Relaxed crystal structures

VS (Pmmn), relaxed in r2SCAN:
{"group": "Pmmn", "origin": 2, "cell": {"a": 3.66, "b": 4.967, "c": 3.499}, "sites": [["V", "2a", 0.25, 0.25, 0.1883], ["S", "2b", 0.25, 0.75, 0.2995]]}

VS (Pnma), relaxed in BEEF-vdW:
{"group": "Pnma", "cell": {"a": 5.879, "b": 3.261, "c": 5.812}, "sites": [["V", "4c", 0.011, 0.25, 0.1974], ["S", "4c", 0.2192, 0.25, 0.5776]]}

VS (P1), relaxed in r2SCAN:
{"group": "P1", "cell": {"a": 3.234, "b": 5.688, "c": 6.039, "alpha": 115.64, "beta": 102.88, "gamma": 90.12}, "sites": [["V", "1a", 0, 0, 0], ["V", "1a", 0.1031, 0.6652, 0.2482], ["V", "1a", 0.8787, 0.4146, 0.7062], ["S", "1a", 0.3547, 0.7079, 0.6702], ["S", "1a", 0.4979, 0.3397, 0.9826], ["S", "1a", 0.6399, 0.0135, 0.3252]]}

VS (Imm2), relaxed in r2SCAN:
{"group": "Imm2", "cell": {"a": 3.287, "b": 10.715, "c": 5.94}, "sites": [["V", "2a", 0, 0, 0], ["V", "4d", 0, 0.1374, 0.4472], ["S", "2b", 0, 0.5, 0.1628], ["S", "4d", 0, 0.3362, 0.643]]}

VS (P21/m), relaxed in r2SCANh:
{"group": "P2_1/m", "cell": {"a": 3.525, "b": 3.668, "c": 10.14, "beta": 91.81}, "sites": [["V", "2e", 0.1958, 0.25, 0.3749], ["V", "2e", 0.2529, 0.25, 0.874], ["S", "2e", 0.2442, 0.25, 0.1254], ["S", "2e", 0.2975, 0.25, 0.6242]]}

VS (P2/m), relaxed in r2SCAN:
{"group": "P2/m", "cell": {"a": 3.362, "b": 3.526, "c": 6.403, "beta": 103.37}, "sites": [["V", "1a", 0, 0, 0], ["V", "1f", 0, 0.5, 0.5], ["S", "2m", 0.3843, 0, 0.7249]]}
